Relaxed surfaces of ScHf5N4 (C2/m)

Miller indices refer to the conventional cell with roughly a = 13.7 Å, b = 3.2 Å, c = 6.5 Å, beta = 104.2°. A slab's termination, or an adsorbate's site, needn't be the most stable one. Unless it was free, the lattice is the bulk crystal's, which may come from another functional.

A (11-2) slab (20 Hf, 16 N and 4 Sc atoms), relaxed in RPBE:
40
Lattice="7.0823 0 0 3.0794 8.7337 0 0 0 22.0727" pbc="T T F"
N 5.208 8.061 7.435
N 4.943 0.81 7.511
N 2.33 6.522 7.468
N 7.803 2.272 7.552
Hf 4.439 6.005 7.582
Hf 7.358 7.391 7.614
Sc 7.071 0.009 7.675
Hf 2.778 1.397 7.678
Hf 5.73 2.86 7.673
Hf 8.61 4.415 7.729
Hf 5 0.731 9.844
N 2.851 1.474 9.841
Hf 5.225 8.021 9.837
N 0.019 0 9.892
Sc 7.827 2.153 9.946
N 5.733 2.891 9.858
N 8.561 4.375 9.871
Hf 6.397 5.085 9.917
Hf 2.319 6.574 9.89
Hf 3.582 3.604 9.955
Hf 5.757 2.922 12.117
Sc 8.595 4.373 12.127
Hf 2.942 1.441 12.156
N 0.778 2.151 12.202
N 3.607 3.635 12.215
N 6.488 5.052 12.232
Hf 4.34 5.795 12.228
N 9.32 6.527 12.181
Hf 7.194 7.239 12.236
Hf 10.1 8.686 12.182
Hf 7.811 2.111 14.343
Hf 3.61 3.666 14.4
Hf 6.562 5.129 14.395
Sc 9.351 6.517 14.397
Hf 4.901 0.521 14.491
N 1.536 4.254 14.521
Hf 5.061 7.869 14.459
N 7.009 0.004 14.605
N 4.397 5.716 14.562
N 7.211 7.199 14.638

A (11-2) slab with CO added as an adsorbate (1 C, 20 Hf, 16 N, 1 O and 4 Sc atoms), relaxed in RPBE with the first 20 atoms held:
42
Lattice="7.0823 0 0 3.0794 8.7337 0 0 0 22.0727" pbc="T T F"
N 2.33 6.522 6.218
N 5.208 8.061 6.185
N 4.943 0.81 6.261
N 7.803 2.272 6.302
Hf 4.439 6.005 6.332
Sc 7.071 0.009 6.425
Hf 2.778 1.397 6.428
Hf 5.73 2.86 6.423
Hf 7.358 7.391 6.364
Hf 8.61 4.415 6.479
N 0.019 0 8.642
Hf 5 0.731 8.594
N 2.851 1.474 8.591
N 5.733 2.891 8.608
N 8.561 4.375 8.621
Hf 2.319 6.574 8.64
Hf 5.225 8.021 8.587
Sc 7.827 2.153 8.696
Hf 3.582 3.604 8.705
Hf 6.397 5.085 8.667
Hf 5.752 2.941 10.863
Sc 8.591 4.382 10.872
Hf 7.188 7.215 10.932
Hf 10.134 8.672 10.919
Hf 2.921 1.436 10.956
N 0.766 2.164 10.959
N 3.596 3.614 10.996
N 6.484 5.044 10.992
Hf 4.334 5.786 10.964
N 9.313 6.538 10.954
Hf 7.801 2.105 13.095
Hf 6.539 5.163 13.135
Hf 3.571 3.597 13.191
N 8.595 4.303 13.248
Sc 2.293 6.5 13.152
Hf 5.073 7.948 13.166
Hf 4.873 0.521 13.324
N 4.399 5.696 13.319
N 7.241 7.191 13.349
N 10.058 8.727 13.292
C 2.749 1.375 13.437
O 3.783 1.921 14.497

A (11-2) slab with CO added as an adsorbate (1 C, 20 Hf, 16 N, 1 O and 4 Sc atoms), relaxed in RPBE with the first 20 atoms held:
42
Lattice="7.0823 0 0 3.0794 8.7337 0 0 0 22.0727" pbc="T T F"
N 2.33 6.522 6.218
N 5.208 8.061 6.185
N 4.943 0.81 6.261
N 7.803 2.272 6.302
Hf 4.439 6.005 6.332
Sc 7.071 0.009 6.425
Hf 2.778 1.397 6.428
Hf 5.73 2.86 6.423
Hf 7.358 7.391 6.364
Hf 8.61 4.415 6.479
N 0.019 0 8.642
Hf 5 0.731 8.594
N 2.851 1.474 8.591
N 5.733 2.891 8.608
N 8.561 4.375 8.621
Hf 2.319 6.574 8.64
Hf 5.225 8.021 8.587
Sc 7.827 2.153 8.696
Hf 3.582 3.604 8.705
Hf 6.397 5.085 8.667
Hf 2.94 1.441 10.886
Hf 5.748 2.909 10.927
Sc 8.594 4.383 10.865
Hf 3.072 8.654 10.898
N 0.777 2.132 10.972
N 3.606 3.648 10.967
N 6.481 5.028 10.998
Hf 4.343 5.81 10.955
N 9.31 6.533 10.955
Hf 7.179 7.238 10.961
Hf 0.761 2.13 13.099
Hf 6.556 5.069 13.133
Hf 3.633 3.698 13.177
N 1.55 4.284 13.248
Sc 9.332 6.527 13.15
Hf 5.089 7.848 13.213
Hf 4.945 0.619 13.281
N 4.368 5.755 13.296
N 10.119 8.699 13.304
C 5.82 2.913 13.405
N 7.22 7.246 13.37
O 4.796 2.407 14.43

A (11-2) slab (20 Hf, 16 N and 4 Sc atoms), relaxed in r2SCAN:
40
Lattice="6.998 0 0 3.0552 8.6428 0 0 0 22.0004" pbc="T T F"
N 5.16 7.978 7.44
N 4.887 0.803 7.517
N 2.317 6.454 7.479
N 7.711 2.245 7.569
Hf 4.403 5.936 7.566
Hf 7.283 7.309 7.598
Sc 6.987 0.008 7.668
Hf 2.748 1.386 7.667
Hf 5.659 2.84 7.663
Hf 8.516 4.369 7.715
Hf 4.943 0.718 9.818
N 2.822 1.459 9.806
N 5.666 2.859 9.828
N 8.458 4.328 9.848
Hf 5.182 7.931 9.809
Sc 7.738 2.131 9.917
Hf 3.542 3.57 9.93
Hf 6.318 5.031 9.896
Hf 2.299 6.498 9.865
N 3.078 8.638 9.861
Hf 2.915 1.418 12.104
Hf 5.691 2.879 12.07
Sc 8.494 4.319 12.083
N 9.211 6.454 12.139
Hf 9.99 8.594 12.135
N 0.775 2.122 12.153
N 3.567 3.59 12.172
N 6.412 4.99 12.195
Hf 4.29 5.731 12.182
Hf 7.107 7.161 12.191
Hf 7.716 2.08 14.285
Hf 3.575 3.609 14.337
Hf 6.485 5.063 14.334
Sc 9.244 6.441 14.333
Hf 4.83 0.513 14.434
N 1.523 4.204 14.431
Hf 5.006 7.783 14.402
N 4.346 5.646 14.483
N 9.971 8.638 14.521
N 7.128 7.114 14.561

A (11-2) slab with CO added as an adsorbate (1 C, 20 Hf, 16 N, 1 O and 4 Sc atoms), relaxed in r2SCAN with the first 20 atoms held:
42
Lattice="6.998 0 0 3.0552 8.6428 0 0 0 22.0004" pbc="T T F"
N 2.317 6.454 6.229
N 5.16 7.978 6.19
N 4.887 0.803 6.267
N 7.711 2.245 6.319
Hf 4.403 5.936 6.316
Hf 7.283 7.309 6.348
Sc 6.987 0.008 6.418
Hf 2.748 1.386 6.417
Hf 5.659 2.84 6.413
Hf 8.516 4.369 6.465
Hf 4.943 0.718 8.568
N 2.822 1.459 8.556
N 5.666 2.859 8.578
N 8.458 4.328 8.598
Hf 6.318 5.031 8.646
Hf 2.299 6.498 8.615
Hf 5.182 7.931 8.559
N 3.078 8.638 8.611
Sc 7.738 2.131 8.667
Hf 3.542 3.57 8.68
Hf 5.683 2.899 10.813
Sc 8.492 4.329 10.826
Hf 2.897 1.408 10.905
N 0.761 2.137 10.909
Hf 4.287 5.722 10.916
N 9.204 6.466 10.912
Hf 7.101 7.138 10.888
Hf 10.029 8.577 10.873
N 3.555 3.569 10.952
N 6.409 4.981 10.955
Hf 7.702 2.079 13.026
Hf 3.541 3.549 13.125
Hf 6.465 5.099 13.073
Sc 2.272 6.427 13.089
Hf 5.019 7.857 13.103
N 8.499 4.252 13.161
N 4.349 5.626 13.242
N 9.945 8.626 13.211
Hf 4.811 0.509 13.265
N 7.159 7.107 13.277
C 2.711 1.354 13.373
O 3.733 1.899 14.41

A (100) slab with CO added as an adsorbate (1 C, 20 Hf, 16 N, 1 O and 4 Sc atoms), relaxed in r2SCAN with the first 20 atoms held:
42
Lattice="6.4585 0 0 0 6.5055 0 0 0 26.1002" pbc="T T F"
N 0 3.136 6.221
N 3.229 3.136 6.221
Hf 1.615 1.599 6.369
Hf 4.844 1.599 6.369
Hf 1.615 4.686 6.391
Hf 4.844 4.686 6.391
N 1.615 1.519 8.459
N 4.844 1.519 8.459
Sc 0 3.149 8.528
Sc 3.229 3.149 8.528
N 1.615 4.749 8.517
N 4.844 4.749 8.517
Hf 0 6.38 8.51
Hf 3.229 6.38 8.51
Hf 1.615 1.575 10.646
Hf 4.844 1.575 10.646
N 0 3.113 10.722
N 3.229 3.113 10.722
Hf 1.615 4.668 10.724
Hf 4.844 4.668 10.724
N 1.616 1.481 12.881
N 4.846 1.483 12.9
Hf 3.234 6.433 12.878
Hf 6.457 6.43 12.876
Hf 3.234 3.022 12.959
Hf 6.457 3.025 12.954
Sc 4.835 1.449 15.103
Sc 1.627 1.451 15.067
N 0.016 3.077 15.15
Hf 1.635 4.721 15.143
N 0.018 6.356 15.104
N 3.22 6.364 15.111
N 3.222 3.069 15.159
Hf 4.833 4.723 15.155
Hf 0.012 3.015 17.227
Hf 0.01 6.412 17.207
N 1.614 1.463 17.338
Hf 3.188 3.059 17.308
Hf 3.19 6.371 17.292
N 4.799 1.464 17.466
C 1.483 4.715 17.554
O 2.747 4.725 18.514

A (11-2) slab with O added as an adsorbate (20 Hf, 16 N, 1 O and 4 Sc atoms), relaxed in r2SCAN with the first 20 atoms held:
41
Lattice="6.998 0 0 3.0552 8.6428 0 0 0 22.0004" pbc="T T F"
N 2.317 6.454 6.229
N 5.16 7.978 6.19
N 4.887 0.803 6.267
N 7.711 2.245 6.319
Hf 4.403 5.936 6.316
Hf 7.283 7.309 6.348
Sc 6.987 0.008 6.418
Hf 2.748 1.386 6.417
Hf 5.659 2.84 6.413
Hf 8.516 4.369 6.465
Hf 4.943 0.718 8.568
N 2.822 1.459 8.556
N 5.666 2.859 8.578
N 8.458 4.328 8.598
Hf 6.318 5.031 8.646
Hf 2.299 6.498 8.615
Hf 5.182 7.931 8.559
N 3.078 8.638 8.611
Sc 7.738 2.131 8.667
Hf 3.542 3.57 8.68
Hf 2.888 1.391 10.832
Hf 5.681 2.882 10.803
Sc 8.494 4.338 10.818
N 0.77 2.14 10.915
Hf 4.305 5.742 10.916
N 9.217 6.453 10.889
Hf 7.106 7.164 10.915
Hf 9.992 8.584 10.866
N 3.553 3.574 10.954
N 6.423 4.982 10.952
Hf 0.742 2.069 13.013
Hf 3.553 3.603 13.064
Hf 6.479 5.086 13.071
Sc 9.27 6.453 13.078
Hf 5.043 7.821 13.079
Hf 4.837 0.502 13.163
N 1.513 4.209 13.171
N 4.349 5.641 13.237
N 6.916 0.001 13.262
O 2.785 1.455 13.266
N 7.155 7.116 13.307

A (11-2) slab with O added as an adsorbate (20 Hf, 16 N, 1 O and 4 Sc atoms), relaxed in r2SCAN with the first 20 atoms held:
41
Lattice="6.998 0 0 3.0552 8.6428 0 0 0 22.0004" pbc="T T F"
N 2.317 6.454 6.229
N 5.16 7.978 6.19
N 4.887 0.803 6.267
N 7.711 2.245 6.319
Hf 4.403 5.936 6.316
Hf 7.283 7.309 6.348
Sc 6.987 0.008 6.418
Hf 2.748 1.386 6.417
Hf 5.659 2.84 6.413
Hf 8.516 4.369 6.465
Hf 4.943 0.718 8.568
N 2.822 1.459 8.556
N 5.666 2.859 8.578
N 8.458 4.328 8.598
Hf 6.318 5.031 8.646
Hf 2.299 6.498 8.615
Hf 5.182 7.931 8.559
N 3.078 8.638 8.611
Sc 7.738 2.131 8.667
Hf 3.542 3.57 8.68
Hf 2.926 1.437 10.849
Hf 5.678 2.903 10.827
Sc 8.504 4.324 10.834
N 0.769 2.121 10.901
N 3.567 3.58 10.927
N 6.412 4.991 10.933
Hf 4.278 5.72 10.943
N 9.193 6.466 10.914
Hf 7.091 7.153 10.917
Hf 10 8.581 10.874
Hf 7.713 2.107 12.971
Hf 6.49 5.095 13.042
Sc 9.231 6.445 13.094
Hf 4.978 7.76 13.121
N 6.905 0.027 13.243
Hf 3.613 3.543 13.187
N 1.504 4.205 13.205
N 4.342 5.656 13.247
Hf 4.788 0.614 13.306
N 7.112 7.153 13.301
O 4.182 2.115 14.452

A (100) slab with O added as an adsorbate (20 Hf, 16 N, 1 O and 4 Sc atoms), relaxed in r2SCAN with the first 20 atoms held:
41
Lattice="6.4585 0 0 0 6.5055 0 0 0 26.1002" pbc="T T F"
N 0 3.136 6.221
N 3.229 3.136 6.221
Hf 1.615 1.599 6.369
Hf 4.844 1.599 6.369
Hf 1.615 4.686 6.391
Hf 4.844 4.686 6.391
N 1.615 1.519 8.459
N 4.844 1.519 8.459
Sc 0 3.149 8.528
Sc 3.229 3.149 8.528
N 1.615 4.749 8.517
N 4.844 4.749 8.517
Hf 0 6.38 8.51
Hf 3.229 6.38 8.51
Hf 1.615 1.575 10.646
Hf 4.844 1.575 10.646
N 0 3.113 10.722
N 3.229 3.113 10.722
Hf 1.615 4.668 10.724
Hf 4.844 4.668 10.724
N 1.614 1.483 12.878
N 4.844 1.481 12.876
Hf 0.001 6.431 12.87
Hf 3.228 6.431 12.87
Hf 0.002 3.018 12.951
Hf 3.227 3.018 12.951
Hf 1.615 4.721 15.034
Hf 4.844 4.725 15.025
Sc 1.614 1.449 15.066
Sc 4.844 1.445 15.069
N 0.023 6.347 15.118
N 3.206 6.348 15.119
N 0.019 3.084 15.164
N 3.21 3.084 15.164
Hf 3.236 3.014 17.235
Hf 6.452 3.014 17.235
Hf 3.236 6.405 17.217
Hf 6.452 6.405 17.216
O 1.614 4.714 17.341
N 1.615 1.459 17.361
N 4.843 1.461 17.397

A (100) slab with O added as an adsorbate (20 Hf, 16 N, 1 O and 4 Sc atoms), relaxed in r2SCAN with the first 20 atoms held:
41
Lattice="6.4585 0 0 0 6.5055 0 0 0 26.1002" pbc="T T F"
N 0 3.136 6.221
N 3.229 3.136 6.221
Hf 1.615 1.599 6.369
Hf 4.844 1.599 6.369
Hf 1.615 4.686 6.391
Hf 4.844 4.686 6.391
N 1.615 1.519 8.459
N 4.844 1.519 8.459
Sc 0 3.149 8.528
Sc 3.229 3.149 8.528
N 1.615 4.749 8.517
N 4.844 4.749 8.517
Hf 0 6.38 8.51
Hf 3.229 6.38 8.51
Hf 1.615 1.575 10.646
Hf 4.844 1.575 10.646
N 0 3.113 10.722
N 3.229 3.113 10.722
Hf 1.615 4.668 10.724
Hf 4.844 4.668 10.724
N 1.615 1.483 12.89
N 4.844 1.483 12.89
Hf 0 6.437 12.874
Hf 3.229 6.433 12.869
Hf 0 3.015 12.957
Hf 3.229 3.017 12.951
Sc 1.578 1.45 15.098
Sc 4.88 1.45 15.098
N 0 3.091 15.14
N 3.229 3.066 15.137
Hf 1.615 4.725 15.107
Hf 4.844 4.725 15.107
N 0 6.347 15.087
N 3.229 6.37 15.091
Hf 3.229 2.979 17.194
Hf 3.229 6.442 17.172
Hf 0 3.122 17.35
Hf 0 6.31 17.335
N 1.608 1.468 17.406
N 4.851 1.468 17.406
O 0 4.725 18.546

A (11-2) slab with H added as an adsorbate (1 H, 20 Hf, 16 N and 4 Sc atoms), relaxed in r2SCAN with the first 20 atoms held:
41
Lattice="6.998 0 0 3.0552 8.6428 0 0 0 22.0004" pbc="T T F"
N 2.317 6.454 6.229
N 5.16 7.978 6.19
N 4.887 0.803 6.267
N 7.711 2.245 6.319
Hf 4.403 5.936 6.316
Hf 7.283 7.309 6.348
Sc 6.987 0.008 6.418
Hf 2.748 1.386 6.417
Hf 5.659 2.84 6.413
Hf 8.516 4.369 6.465
Hf 4.943 0.718 8.568
N 2.822 1.459 8.556
N 5.666 2.859 8.578
N 8.458 4.328 8.598
Hf 6.318 5.031 8.646
Hf 2.299 6.498 8.615
Hf 5.182 7.931 8.559
N 3.078 8.638 8.611
Sc 7.738 2.131 8.667
Hf 3.542 3.57 8.68
Hf 5.685 2.893 10.824
Sc 8.501 4.316 10.834
Hf 2.93 1.409 10.857
N 0.774 2.117 10.9
N 3.566 3.578 10.94
N 6.415 4.989 10.941
Hf 4.284 5.734 10.93
N 9.199 6.458 10.905
Hf 7.099 7.15 10.926
Hf 9.98 8.596 10.875
Hf 7.712 2.078 12.999
Hf 3.609 3.571 13.121
Hf 6.493 5.075 13.063
Sc 9.233 6.444 13.09
Hf 4.982 7.774 13.134
Hf 4.77 0.56 13.244
N 1.523 4.188 13.193
N 4.35 5.64 13.237
N 6.884 0.009 13.255
N 7.115 7.13 13.301
H 4.267 2.158 14.406

A (11-2) slab with H added as an adsorbate (1 H, 20 Hf, 16 N and 4 Sc atoms), relaxed in r2SCAN with the first 20 atoms held:
41
Lattice="6.998 0 0 3.0552 8.6428 0 0 0 22.0004" pbc="T T F"
N 2.317 6.454 6.229
N 5.16 7.978 6.19
N 4.887 0.803 6.267
N 7.711 2.245 6.319
Hf 4.403 5.936 6.316
Hf 7.283 7.309 6.348
Sc 6.987 0.008 6.418
Hf 2.748 1.386 6.417
Hf 5.659 2.84 6.413
Hf 8.516 4.369 6.465
Hf 4.943 0.718 8.568
N 2.822 1.459 8.556
N 5.666 2.859 8.578
N 8.458 4.328 8.598
Hf 6.318 5.031 8.646
Hf 2.299 6.498 8.615
Hf 5.182 7.931 8.559
N 3.078 8.638 8.611
Sc 7.738 2.131 8.667
Hf 3.542 3.57 8.68
Hf 2.906 1.414 10.842
Hf 5.694 2.879 10.823
Sc 8.492 4.318 10.83
N 0.778 2.114 10.901
N 3.566 3.586 10.925
N 6.41 4.992 10.941
Hf 4.285 5.737 10.926
N 9.201 6.454 10.89
Hf 7.1 7.16 10.941
Hf 9.989 8.594 10.887
H 2.752 1.54 12.997
Hf 7.673 2.095 13.039
Hf 3.586 3.618 13.083
Hf 6.481 5.05 13.077
Sc 9.229 6.43 13.09
Hf 4.83 0.5 13.19
N 1.523 4.195 13.195
N 4.343 5.646 13.245
Hf 4.978 7.748 13.168
N 7.115 7.112 13.317
N 9.955 8.619 13.279

A (11-2) slab with OH added as an adsorbate (1 H, 20 Hf, 16 N, 1 O and 4 Sc atoms), relaxed in r2SCAN with the first 20 atoms held:
42
Lattice="6.998 0 0 3.0552 8.6428 0 0 0 22.0004" pbc="T T F"
N 2.317 6.454 6.229
N 5.16 7.978 6.19
N 4.887 0.803 6.267
N 7.711 2.245 6.319
Hf 4.403 5.936 6.316
Hf 7.283 7.309 6.348
Sc 6.987 0.008 6.418
Hf 2.748 1.386 6.417
Hf 5.659 2.84 6.413
Hf 8.516 4.369 6.465
Hf 4.943 0.718 8.568
N 2.822 1.459 8.556
N 5.666 2.859 8.578
N 8.458 4.328 8.598
Hf 6.318 5.031 8.646
Hf 2.299 6.498 8.615
Hf 5.182 7.931 8.559
N 3.078 8.638 8.611
Sc 7.738 2.131 8.667
Hf 3.542 3.57 8.68
Hf 5.682 2.894 10.829
Sc 8.501 4.32 10.83
Hf 2.931 1.419 10.877
N 0.774 2.122 10.898
N 3.566 3.586 10.931
N 6.413 4.982 10.936
Hf 4.286 5.731 10.928
N 9.198 6.459 10.9
Hf 7.095 7.147 10.92
Hf 9.985 8.592 10.87
Hf 7.71 2.089 12.986
Hf 3.608 3.577 13.142
Hf 6.498 5.082 13.06
Sc 9.239 6.443 13.083
Hf 4.98 7.772 13.099
N 6.878 0.009 13.244
N 1.537 4.211 13.174
N 4.343 5.643 13.234
Hf 4.782 0.556 13.28
N 7.123 7.143 13.299
O 4.219 2.143 14.664
H 4.994 2.518 15.107

A (11-2) slab with OH added as an adsorbate (1 H, 20 Hf, 16 N, 1 O and 4 Sc atoms), relaxed in r2SCAN with the first 20 atoms held:
42
Lattice="6.998 0 0 3.0552 8.6428 0 0 0 22.0004" pbc="T T F"
N 2.317 6.454 6.229
N 5.16 7.978 6.19
N 4.887 0.803 6.267
N 7.711 2.245 6.319
Hf 4.403 5.936 6.316
Hf 7.283 7.309 6.348
Sc 6.987 0.008 6.418
Hf 2.748 1.386 6.417
Hf 5.659 2.84 6.413
Hf 8.516 4.369 6.465
Hf 4.943 0.718 8.568
N 2.822 1.459 8.556
N 5.666 2.859 8.578
N 8.458 4.328 8.598
Hf 6.318 5.031 8.646
Hf 2.299 6.498 8.615
Hf 5.182 7.931 8.559
N 3.078 8.638 8.611
Sc 7.738 2.131 8.667
Hf 3.542 3.57 8.68
Hf 2.904 1.428 10.849
Hf 5.694 2.875 10.818
Sc 8.497 4.311 10.829
N 0.754 2.12 10.929
N 3.574 3.593 10.913
N 6.422 4.986 10.949
Hf 4.294 5.735 10.905
N 9.198 6.459 10.885
Hf 7.087 7.166 10.938
Hf 10.019 8.572 10.887
Hf 0.849 2.002 13.078
Hf 3.596 3.628 13.051
Hf 6.496 5.038 13.074
Sc 9.237 6.428 13.064
Hf 4.797 0.504 13.224
N 1.536 4.189 13.192
N 4.346 5.649 13.22
Hf 4.983 7.746 13.193
N 9.91 8.606 13.231
N 7.117 7.09 13.309
O 2.43 0.973 14.407
H 2.289 0.899 15.363

A (100) slab with H added as an adsorbate (1 H, 20 Hf, 16 N and 4 Sc atoms), relaxed in r2SCAN with the first 20 atoms held:
41
Lattice="6.4585 0 0 0 6.5055 0 0 0 26.1002" pbc="T T F"
N 0 3.136 6.221
N 3.229 3.136 6.221
Hf 1.615 1.599 6.369
Hf 4.844 1.599 6.369
Hf 1.615 4.686 6.391
Hf 4.844 4.686 6.391
N 1.615 1.519 8.459
N 4.844 1.519 8.459
Sc 0 3.149 8.528
Sc 3.229 3.149 8.528
N 1.615 4.749 8.517
N 4.844 4.749 8.517
Hf 0 6.38 8.51
Hf 3.229 6.38 8.51
Hf 1.615 1.575 10.646
Hf 4.844 1.575 10.646
N 0 3.113 10.722
N 3.229 3.113 10.722
Hf 1.615 4.668 10.724
Hf 4.844 4.668 10.724
N 1.618 1.483 12.886
N 4.841 1.483 12.886
Hf 0 6.435 12.877
Hf 3.229 6.436 12.871
Hf 0 3.019 12.959
Hf 3.229 3.021 12.952
Sc 1.606 1.45 15.083
Sc 4.852 1.45 15.084
N 3.229 3.078 15.132
Hf 1.61 4.723 15.113
Hf 4.848 4.723 15.114
N 0 6.362 15.102
N 3.229 6.357 15.08
N 0 3.072 15.153
Hf 3.229 2.985 17.211
Hf 3.229 6.431 17.188
Hf 0 3.07 17.279
Hf 0 6.363 17.261
N 1.604 1.466 17.398
N 4.855 1.465 17.397
H 0.001 4.725 18.464

A (100) slab with H added as an adsorbate (1 H, 20 Hf, 16 N and 4 Sc atoms), relaxed in r2SCAN with the first 20 atoms held:
41
Lattice="6.4585 0 0 0 6.5055 0 0 0 26.1002" pbc="T T F"
N 0 3.136 6.221
N 3.229 3.136 6.221
Hf 1.615 1.599 6.369
Hf 4.844 1.599 6.369
Hf 1.615 4.686 6.391
Hf 4.844 4.686 6.391
N 1.615 1.519 8.459
N 4.844 1.519 8.459
Sc 0 3.149 8.528
Sc 3.229 3.149 8.528
N 1.615 4.749 8.517
N 4.844 4.749 8.517
Hf 0 6.38 8.51
Hf 3.229 6.38 8.51
Hf 1.615 1.575 10.646
Hf 4.844 1.575 10.646
N 0 3.113 10.722
N 3.229 3.113 10.722
Hf 1.615 4.668 10.724
Hf 4.844 4.668 10.724
N 1.615 1.483 12.878
N 4.844 1.482 12.884
Hf 0 6.435 12.874
Hf 3.229 6.435 12.874
Hf 3.23 3.018 12.954
Hf 6.458 3.018 12.954
Hf 1.615 4.722 15.05
Sc 4.844 1.448 15.076
Sc 1.615 1.45 15.074
N 0 3.082 15.143
N 3.229 3.082 15.143
Hf 4.844 4.722 15.099
N 0 6.351 15.087
N 3.229 6.351 15.087
H 1.615 4.705 17.099
Hf 0.003 2.995 17.239
Hf 3.226 2.995 17.239
Hf 0.001 6.427 17.218
Hf 3.228 6.427 17.218
N 1.615 1.461 17.405
N 4.844 1.463 17.409

A (100) slab with OH added as an adsorbate (1 H, 20 Hf, 16 N, 1 O and 4 Sc atoms), relaxed in r2SCAN with the first 20 atoms held:
42
Lattice="6.4585 0 0 0 6.5055 0 0 0 26.1002" pbc="T T F"
N 0 3.136 6.221
N 3.229 3.136 6.221
Hf 1.615 1.599 6.369
Hf 4.844 1.599 6.369
Hf 1.615 4.686 6.391
Hf 4.844 4.686 6.391
N 1.615 1.519 8.459
N 4.844 1.519 8.459
Sc 0 3.149 8.528
Sc 3.229 3.149 8.528
N 1.615 4.749 8.517
N 4.844 4.749 8.517
Hf 0 6.38 8.51
Hf 3.229 6.38 8.51
Hf 1.615 1.575 10.646
Hf 4.844 1.575 10.646
N 0 3.113 10.722
N 3.229 3.113 10.722
Hf 1.615 4.668 10.724
Hf 4.844 4.668 10.724
N 1.618 1.484 12.886
N 4.841 1.484 12.888
Hf -0.001 6.436 12.876
Hf 3.23 6.432 12.874
Hf 3.23 3.023 12.952
Hf 6.458 3.017 12.958
Sc 1.599 1.451 15.083
Sc 4.862 1.451 15.09
N 0.001 3.07 15.145
N 3.231 3.085 15.135
Hf 1.604 4.726 15.114
Hf 4.857 4.725 15.131
N 0 6.367 15.092
N 3.232 6.354 15.085
Hf 3.231 2.991 17.213
Hf 3.231 6.434 17.192
Hf 0.006 3.082 17.303
Hf 0.005 6.353 17.287
N 1.601 1.469 17.389
N 4.865 1.47 17.393
O 0.009 4.735 18.751
H 0.827 4.735 19.271

A (100) slab (10 Hf, 8 N and 2 Sc atoms), relaxed in RPBE:
20
Lattice="3.2647 0 0 0 6.5672 0 0 0 26.2231" pbc="T T F"
N 0 3.17 7.448
Hf 1.632 1.623 7.623
Hf 1.632 4.727 7.643
N 1.632 1.534 9.731
Sc 0 3.182 9.801
N 1.632 4.8 9.786
Hf 0 6.445 9.782
Hf 1.632 1.595 11.943
N 0 3.15 12.024
Hf 1.632 4.717 12.011
N 1.632 1.495 14.199
Hf 0 6.494 14.212
Hf 0 3.049 14.28
Sc 1.632 1.463 16.422
Hf 1.632 4.766 16.441
N 0 6.411 16.437
N 0 3.11 16.492
Hf 0 3.022 18.6
Hf 0 6.485 18.58
N 1.632 1.474 18.776

A (100) slab with CO added as an adsorbate (1 C, 20 Hf, 16 N, 1 O and 4 Sc atoms), relaxed in RPBE with the first 26 atoms held:
42
Lattice="6.5293 0 0 0 6.5672 0 0 0 26.2231" pbc="T T F"
N 0 3.17 6.198
N 3.265 3.17 6.198
Hf 1.632 1.623 6.373
Hf 4.897 1.623 6.373
Hf 1.632 4.727 6.393
Hf 4.897 4.727 6.393
N 1.632 1.534 8.481
N 4.897 1.534 8.481
N 1.632 4.8 8.536
N 4.897 4.8 8.536
Hf 0 6.445 8.532
Hf 3.265 6.445 8.532
Sc 0 3.182 8.551
Sc 3.265 3.182 8.551
Hf 1.632 1.595 10.693
Hf 4.897 1.595 10.693
N 0 3.15 10.774
N 3.265 3.15 10.774
Hf 1.632 4.717 10.761
Hf 4.897 4.717 10.761
N 1.632 1.495 12.949
N 4.897 1.495 12.949
Hf 0 3.049 13.03
Hf 3.265 3.049 13.03
Hf 0 6.494 12.962
Hf 3.265 6.494 12.962
Sc 1.644 1.466 15.166
Sc 4.884 1.465 15.195
N 0.013 3.111 15.248
Hf 1.655 4.766 15.248
Hf 4.884 4.768 15.249
N 0.015 6.414 15.204
N 3.255 6.422 15.214
N 3.257 3.103 15.258
Hf 0.01 3.044 17.344
Hf 0.008 6.476 17.326
Hf 3.216 3.087 17.428
Hf 3.218 6.435 17.414
N 1.628 1.478 17.474
N 4.851 1.479 17.601
C 1.497 4.762 17.672
O 2.77 4.77 18.662
